Relaxed point defects in NaSr2Ir6Be2B4 (Fddd)

Each is one defect in a periodic cell, named by the atoms that it adds and removes. Nearby atoms may have rearranged, and its site needn't be the most stable one. Unless it was free, the lattice is the bulk crystal's, which may come from another functional.

One Sr vacancy (B16Be8Ir24Na4Sr7), relaxed in r2SCAN:
59
Lattice="0 -9.4148 0 9.1455 4.7074 0 0 0 10.8314" pbc="T T T"
Ir 3.887 -5.878 0.016
Ir 0.63 -1.238 0.037
Ir 6.882 -1.133 0.182
Be 2.295 -1.799 1.331
B 5.292 -0.456 1.342
B 8.382 4.258 1.346
Na 2.28 -8.238 1.354
B 5.292 -6.605 1.366
Be 2.295 -5.262 1.377
Sr 5.356 -3.531 1.354
B 8.382 -1.904 1.361
Ir 6.882 3.487 2.526
Ir 0.63 -5.823 2.67
Ir 8.464 -3.524 2.718
Ir 3.887 -1.183 2.692
Ir 5.27 1.164 2.719
Ir 2.27 -3.514 2.838
B 0.794 -7.465 3.998
Sr 3.776 -5.89 4.043
Be 6.82 -4.215 4.012
Sr 0.757 -1.197 3.995
Na 6.872 -1.165 3.994
Be 6.966 1.744 3.965
B 0.732 -4.216 4.058
B 3.808 -2.828 4.063
B 3.832 0.469 4.052
Ir 2.285 1.174 5.268
Ir 0.681 -5.882 5.418
Ir 5.251 -3.541 5.399
Ir 3.894 -1.175 5.426
Ir 8.477 1.182 5.413
Ir 6.857 3.507 5.526
Be 2.268 -6.518 6.782
B 5.345 -5.169 6.782
Na 2.288 -3.531 6.77
Sr 8.344 -3.531 6.77
B 5.345 -1.892 6.757
Be 2.268 -0.543 6.758
B 8.394 -0.482 6.767
Sr 5.372 1.177 6.77
B 8.394 2.836 6.772
Ir 6.857 -1.153 8.013
Ir 3.894 -5.886 8.113
Ir 5.251 -3.52 8.141
Ir 0.681 -1.18 8.121
Ir 8.477 1.172 8.126
Ir 2.285 -8.235 8.272
Sr 0.757 -5.864 9.544
B 3.808 -4.233 9.477
B 0.732 -2.845 9.482
Be 6.82 -2.846 9.527
Sr 3.776 -1.171 9.496
B 0.794 0.404 9.542
B 3.832 1.885 9.487
Na 6.872 3.519 9.545
Be 6.966 0.61 9.575
Ir 2.27 -3.547 10.701
Ir 8.464 -3.537 10.822
Ir 5.27 1.19 10.82
